Relaxed point defects in Sr2ScO3F (P4/nmm)

Each is one defect in a periodic cell, named by the atoms that it adds and removes. Nearby atoms may have rearranged, and its site needn't be the most stable one. Unless it was free, the lattice is the bulk crystal's, which may come from another functional.

Sc in place of one O atom (F16O47Sc17Sr32, charge +4, atomic moments summing to 0.3 μB), relaxed in r2SCAN:
112
Lattice="8.0889 8.0889 0 -8.0889 8.0889 0 0 0 12.8762" pbc="T T T"
O -1.004 2.613 0.825
O 7.09 7.5 0.824
O 3.028 3.278 1.061
O -5.056 6.833 1.063
O -0.986 7.366 1.088
O -0.976 10.832 1.088
O 2.937 6.982 1.152
O 2.932 11.216 1.153
Sr 4.963 5.027 1.344
Sr -3.126 5.078 1.342
Sr 1.098 5.163 1.325
Sr -2.926 9.104 1.338
Sr 0.927 9.094 1.34
Sr 1.101 13.043 1.324
Sr -6.763 9.097 1.455
Sr 4.525 9.102 1.583
Sc -1.03 2.942 2.9
Sc 7.059 7.169 2.899
O -1.02 4.989 2.972
O -1.018 13.211 2.97
Sc 3.046 3.079 3.078
Sc -5.044 7.031 3.08
Sc -1.029 7.084 3.075
O -4.991 9.1 3.124
Sc -1.03 11.115 3.074
O 0.991 2.953 3.239
Sc 2.965 7.03 3.2
O 5.039 7.124 3.222
O -7.099 7.159 3.241
O 5.039 11.075 3.226
Sc 2.966 11.169 3.203
O 2.926 9.1 3.345
O -3.039 7.017 3.399
O -3.039 11.183 3.399
O 0.965 7.028 3.5
O 7.056 9.1 3.516
O 0.964 11.171 3.503
O 2.997 5.044 3.612
O -1.051 9.1 3.598
O 2.997 13.156 3.615
Sr 0.849 4.943 4.851
Sr -2.928 4.964 4.853
Sr -7.068 9.101 4.892
Sr -3.167 9.099 4.874
Sr 1.023 9.098 4.907
Sr 5.062 9.098 4.94
Sr -2.93 13.236 4.853
Sr 0.846 13.257 4.851
F -1.041 3.23 5.437
F -1.042 14.974 5.435
F -1.043 6.56 5.542
F -5.193 7.463 5.549
F -5.183 10.74 5.548
F -1.05 11.641 5.544
F 3.283 7.321 5.561
F 3.29 10.872 5.563
F 1.148 4.754 7.32
F -3.118 4.881 7.347
F 4.969 5.237 7.346
F -2.724 9.097 7.301
F 0.657 9.098 7.294
F 1.15 13.445 7.32
F 5.552 9.098 7.513
F 0.507 1.014 7.577
Sr -0.959 3.177 7.886
Sr -1.004 7.21 7.924
Sr -1.005 10.988 7.924
Sr -0.958 15.025 7.885
Sr 3 3.09 7.975
Sr -5.089 7.022 7.975
Sr 3.242 7.07 7.994
Sr 3.241 11.133 7.995
O 1.138 7.126 9.261
O 1.137 11.073 9.263
O -0.953 5.187 9.363
O -3.072 7.102 9.394
O -5.123 9.1 9.383
O 3.188 9.101 9.445
O -3.073 11.098 9.393
O -0.954 13.013 9.361
O -2.796 3.023 9.595
O 0.95 3.049 9.646
O -4.993 5.022 9.585
O 3.097 5.09 9.584
O 5.293 7.089 9.596
O 0.947 15.153 9.643
Sc -2.974 5.11 9.744
Sc 1.079 5.173 9.707
O -0.985 9.1 9.719
Sc 1.087 9.099 9.72
Sc 1.078 13.028 9.708
Sc -2.973 13.09 9.743
Sc 1.001 1.011 9.786
Sc -3.056 9.1 9.769
Sc 5.152 9.101 9.916
O -0.9 1.013 10.66
Sr -0.888 3.634 11.38
Sr -0.886 14.566 11.38
Sr -4.856 6.982 11.522
Sr -0.97 7.195 11.55
Sr -0.982 11.004 11.55
Sr -4.849 11.213 11.522
Sr 2.958 7.13 11.583
Sr 2.965 11.072 11.582
O 0.923 5.325 11.739
O 1.218 9.104 11.744
O 0.918 12.866 11.738
O -2.83 5.248 11.773
O -3.22 9.092 11.775
O -2.834 12.961 11.772
O 4.804 9.097 11.995
Sc 6.727 9.1 12.594

Sc in place of one O atom (F16O47Sc17Sr32, charge -2, atomic moments summing to 0.9 μB), loosely relaxed in r2SCAN:
112
Lattice="8.0889 8.0889 0 -8.0889 8.0889 0 0 0 12.8762" pbc="T T T"
O 3.038 10.906 0.942
O -0.96 3.412 1.019
O -0.967 6.806 1.036
O 3.054 7.139 1.036
O -5.038 7.65 1.033
O -1.067 11.484 1.021
O -1.096 14.878 1.031
O -5.053 10.989 1.133
Sr 0.994 1.118 1.31
Sr -2.913 5.114 1.329
Sr 1.02 5.107 1.292
Sr 5.03 5.098 1.283
Sr 1.127 9.077 1.292
Sr 4.938 9.071 1.283
Sr -3.001 9.204 1.305
Sr 0.886 13.203 1.333
Sc 3.035 11.189 2.894
Sc -1.051 3.141 2.987
Sc -0.968 7.092 2.999
Sc 3.037 7.096 3.032
Sc 7.029 7.091 2.987
Sc -5.052 7.187 2.958
O -0.864 9.166 3.008
O 6.93 9.166 2.993
Sc -0.972 11.23 2.99
O -5.057 5.171 3.116
Sc -5.053 11.108 3.139
O -3.061 3.152 3.226
O -7.101 7.231 3.219
O 3.034 9.153 3.198
O 1.04 11.237 3.213
O 1.041 7.066 3.255
O 5.029 7.069 3.297
O -3.01 7.224 3.264
O 0.988 3.013 3.357
O 3.037 5.029 3.376
O -3.007 11.106 3.369
O -1.029 5.117 3.577
O -0.981 13.208 3.576
Sr 1.131 9.2 4.83
Sr 4.936 9.197 4.831
Sr 0.477 1.092 4.865
Sr -3.099 5.058 4.932
Sr 1.045 5.143 4.938
Sr 5.033 5.135 4.942
Sr -2.499 9.186 4.877
Sr 1.086 13.137 4.936
F -1.301 2.808 5.448
F 3.011 7.535 5.419
F -0.712 10.908 5.448
F 3.019 11.094 5.392
F -0.562 7.497 5.507
F 6.638 7.514 5.524
Sc -5.055 8.13 5.863
F -5.052 5.758 6.183
F -6.981 7.245 6.226
F -3.127 7.25 6.246
F 3.04 5.021 6.415
F 0.346 5.049 7.288
F 1.278 9.378 7.323
F 4.762 9.359 7.319
F -2.366 13.143 7.3
F -2.748 4.786 7.446
F 0.718 12.892 7.453
Sr 3.032 3.069 7.931
Sr -1.15 6.988 7.921
Sr 3.036 7.126 7.883
Sr 3.032 11.151 7.945
Sr -0.866 15.075 7.921
Sr -1.026 3.078 7.977
Sr -0.987 11.166 7.98
Sr -5.059 7.055 8.298
O 0.981 7.08 9.297
O 5.09 7.077 9.309
O -1.02 9.087 9.316
O 7.089 9.087 9.308
O 3.032 5.117 9.372
O 3.033 13.091 9.471
O 1.02 3.066 9.595
O -3.032 7.078 9.613
O 3.034 9.079 9.63
O -3.042 11.152 9.582
O 1.008 15.167 9.618
Sc 0.994 9.072 9.747
Sc 5.075 9.073 9.741
O 1.005 11.109 9.677
O 5.062 11.108 9.665
O -1.018 5.063 9.836
Sc 1.021 5.101 9.802
Sc 5.046 5.094 9.798
Sc 0.981 1.049 9.88
Sc -3.035 5.038 9.897
Sc -3.005 9.137 9.874
O -1.003 13.149 9.855
Sc 1.015 13.129 9.909
O -5.057 9.085 9.988
Sr -1.057 2.981 11.509
Sr 3.037 3.185 11.509
Sr -0.98 7.137 11.518
Sr 3.031 7.074 11.493
Sr 7.047 7.143 11.519
Sr -0.975 11.068 11.509
Sr 3.039 11.162 11.46
Sr -5.049 7.027 11.612
O 1.284 5.169 11.787
O 4.766 5.153 11.782
O 0.845 8.962 11.764
O 5.222 8.97 11.757
O -2.62 9.142 11.848
O 0.593 1.055 11.854
O -3.301 5.096 11.873
O 1.296 13.194 11.882

Sc in place of one O atom (F16O47Sc17Sr32, charge -4, atomic moments summing to 1.4 μB), relaxed in r2SCAN:
112
Lattice="8.0889 8.0889 0 -8.0889 8.0889 0 0 0 12.8762" pbc="T T T"
O -5.863 7.083 0.798
O -0.309 7.018 0.936
O -0.884 3.082 0.975
O 2.971 11.131 1.039
O -1.01 11.338 1.02
Sr -2.932 4.513 1.07
O 3.089 7.083 1.07
O -5.051 11.042 1.1
O -1.017 15.086 1.101
Sr -2.911 9.58 1.179
Sr 1.012 1.031 1.264
Sr 1.117 5.049 1.319
Sr 1.099 9.027 1.329
Sr 0.978 13.149 1.266
Sr 5.067 5.124 1.372
Sr 5.008 8.972 1.374
Sc -4.404 6.951 2.106
Sc -1.099 7.059 2.826
Sc -0.971 3.033 2.967
Sc -0.988 11.156 3.018
Sc 3.026 11.172 3.021
Sc 3.005 7.078 3.086
O -0.984 9.102 3.112
Sc -5.051 11.06 3.133
O 5.078 11.086 3.116
Sc -0.987 15.155 3.147
O -5.022 5.207 3.16
O 3.024 9.133 3.204
O 7.062 9.104 3.244
O -3.02 11.12 3.25
O -1.016 5.054 3.303
O 5.051 7.062 3.285
O 1.013 3.012 3.364
O 3.035 5.028 3.365
O 0.999 7.041 3.403
O 1.022 11.124 3.423
O -1.015 13.15 3.402
O -3.081 7.073 3.787
O 0.902 15.175 4.004
Sc -5.246 7.136 4.439
Sr 5.039 9.093 4.848
Sr -2.929 4.906 4.889
Sr 1.008 5.1 4.908
Sr 0.996 9.005 4.903
Sr 5.004 5.057 4.951
Sr -2.783 9.169 4.975
Sr 0.725 1.213 5.067
Sr 0.796 12.902 5.09
F 3.107 7.586 5.436
F -1.176 2.978 5.462
F 3.65 11.03 5.456
F -1.288 11.251 5.451
F 6.641 7.211 5.56
F -0.854 7.349 5.582
F -5.094 5.568 6.005
F 2.986 5.172 6.429
F 0.424 5.125 7.347
F 0.383 1.034 7.429
F -2.583 5.156 7.37
F 1.061 8.498 7.401
F 5.066 8.941 7.364
F -2.655 8.997 7.44
F -2.565 13.258 7.418
F 0.429 13.334 7.458
Sr 3.048 3.15 7.87
Sr -4.956 7.144 7.94
Sr 3.07 7.109 7.924
Sr 3.007 11.089 7.853
Sr -1.007 11.205 7.934
Sr -1.014 3.111 7.966
Sr -0.983 7.085 8.03
Sr 7.009 7.138 8.008
O 3.031 13.145 9.218
O 1.016 3.066 9.35
O 5.054 11.104 9.302
O -3.042 11.189 9.349
O 3.026 5.126 9.404
O -5.039 9.161 9.372
O 1.01 11.131 9.371
O 3.021 9.124 9.501
O -7.038 7.111 9.55
O 5.047 7.104 9.587
O -0.988 9.152 9.55
O -1.029 1.028 9.719
Sc 1.034 1.056 9.735
O -3.046 7.093 9.674
Sc -3.016 9.18 9.742
Sc 1.027 13.15 9.717
Sc -3.056 5.009 9.753
O -1.02 5.025 9.831
Sc 5.043 5.074 9.83
O 0.984 7.071 9.786
Sc 1.012 9.104 9.806
Sc 5.03 9.134 9.832
O -1.012 13.189 9.847
Sc 1.025 5.052 9.864
Sr -0.897 2.973 11.45
Sr 3.044 3.044 11.537
Sr -5.09 6.949 11.462
Sr 3.048 7.005 11.518
Sr 7.109 7.137 11.504
Sr -0.919 11.144 11.465
Sr 2.941 11.092 11.497
Sr -1.082 7.189 11.591
O 1.046 1.208 11.725
O -3.33 4.758 11.685
O -2.935 9.45 11.713
O 1.21 13.013 11.712
O 1.26 4.824 11.811
O 4.834 5.081 11.827
O 5.002 9.122 11.841
O 0.982 9.332 11.8

Sc in place of one Sr atom (F16O48Sc17Sr31, charge +1), relaxed in r2SCAN:
112
Lattice="8.0889 8.0889 0 -8.0889 8.0889 0 0 0 12.8762" pbc="T T T"
O 3.04 6.734 1.048
O -0.959 7.377 1.024
O -0.95 10.826 1.024
O 3.039 11.473 1.051
O -0.935 2.721 1.164
O 2.791 3.114 1.155
O -5.289 6.991 1.156
O 7.152 7.392 1.162
Sr -7.063 9.099 1.22
Sr 1.029 5.06 1.289
Sr -2.947 9.101 1.29
Sr 0.992 9.101 1.294
Sr 5.134 9.102 1.336
Sr 1.03 13.141 1.292
Sr 4.996 5.024 1.353
Sr -3.093 5.091 1.351
Sc 3.021 7.04 3.023
Sc -1.006 7.133 3.006
Sc -1.004 11.069 3.006
Sc 3.021 11.163 3.028
Sc -1.03 3.033 3.145
O -0.981 5.063 3.074
Sc 7.059 7.081 3.143
O 3.047 9.101 3.05
O -0.982 13.138 3.075
Sc 2.991 3.05 3.156
Sc -5.099 7.062 3.158
O -3.063 7.129 3.169
O -3.063 11.073 3.163
O 1.008 7.101 3.361
O 5.053 7.082 3.367
O 1.009 11.101 3.365
O 5.053 11.121 3.368
O -5.272 9.101 3.546
O 2.972 5.041 3.556
O -1.018 9.101 3.587
O 2.97 13.162 3.562
O -0.934 1.013 3.815
O 0.974 2.916 3.759
O -7.116 7.196 3.761
Sc 0.965 1.013 4.572
Sr -3.007 5.145 4.912
Sr 0.872 5.13 4.927
Sr -3.077 9.101 4.923
Sr 1.098 9.099 4.872
Sr 4.894 9.1 4.906
Sr -3.009 13.059 4.913
Sr 0.868 13.072 4.927
F -1.083 6.779 5.524
F -1.088 11.414 5.524
F -1.15 3.581 5.574
F -4.582 7.138 5.567
F 3.007 7.439 5.552
F 3.006 10.752 5.553
F -4.567 11.069 5.571
F -1.154 14.623 5.574
F 0.746 1.035 6.63
F -3.384 4.975 7.35
F 1.404 5.122 7.312
F -2.605 9.1 7.334
F 0.651 9.097 7.315
F 5.349 9.084 7.309
F 1.389 13.071 7.315
F 4.731 5.149 7.358
Sr -1.046 2.96 7.939
Sr 7.029 7.141 7.946
Sr 3.072 3.156 7.962
Sr -5.017 6.955 7.961
Sr 3.046 6.991 8.004
Sr -0.996 7.19 7.998
Sr -0.997 11.012 8
Sr 3.04 11.206 8.002
O -1.008 5.058 9.248
O -5.054 9.099 9.189
O 3.053 9.099 9.279
O -1.008 13.14 9.264
O 1.011 3.013 9.367
O -7.081 7.097 9.352
O -3.026 3.035 9.537
O -3.017 7.08 9.5
O 1.022 7.068 9.542
O -3.02 11.119 9.502
O 1.022 11.131 9.541
O -0.986 1.009 9.606
O 5.06 7.075 9.561
Sc 0.98 5.027 9.792
O 3.04 5.036 9.79
O -5.049 5.074 9.784
Sc -2.991 5.059 9.817
Sc -7.029 9.098 9.776
Sc -3.078 9.099 9.822
O -1.002 9.099 9.827
Sc 1.066 9.099 9.846
Sc 5.049 9.101 9.801
Sc -2.992 13.136 9.831
Sc 0.983 13.173 9.79
Sr -0.987 7.002 11.511
Sr 3.074 7.119 11.528
Sr 3.078 11.086 11.529
Sr -0.982 11.195 11.511
Sr -1.036 3.05 11.569
Sr -5.086 7.104 11.567
Sr 7.061 7.06 11.568
Sr -5.084 11.09 11.565
O -6.854 9.095 11.745
O 0.719 4.953 11.783
O -2.755 5.065 11.827
O -3.412 9.095 11.805
O 1.396 9.103 11.811
O 4.907 9.109 11.814
O -2.748 13.125 11.837
O 0.732 13.248 11.784
